Relaxed crystal structures

K2TiF6 (P63mc), relaxed in r2SCAN:
{"group": "P6_3mc", "cell": {"a": 5.785, "c": 9.251}, "sites": [["K", "2a", 0, 0, 0], ["K", "2b", "1/3", "2/3", 0.2261], ["Ti", "2b", "1/3", "2/3", 0.8386], ["F", "6c", 0.1758, 0.8242, 0.7307], ["F", "6c", 0.4837, 0.5163, 0.9592]]}

KYF4 (P4/mmm), relaxed in r2SCAN:
{"group": "P4/mmm", "cell": {"a": 3.837, "c": 6.17}, "sites": [["Y", "1a", 0, 0, 0], ["K", "1d", 0.5, 0.5, 0.5], ["F", "4i", 0, 0.5, 0.2042]]}

KMgF3 (Pm-3m), relaxed in LDA:
{"group": "Pm-3m", "cell": {"a": 3.908}, "sites": [["K", "1a", 0, 0, 0], ["Mg", "1b", 0.5, 0.5, 0.5], ["F", "3c", 0, 0.5, 0.5]]}
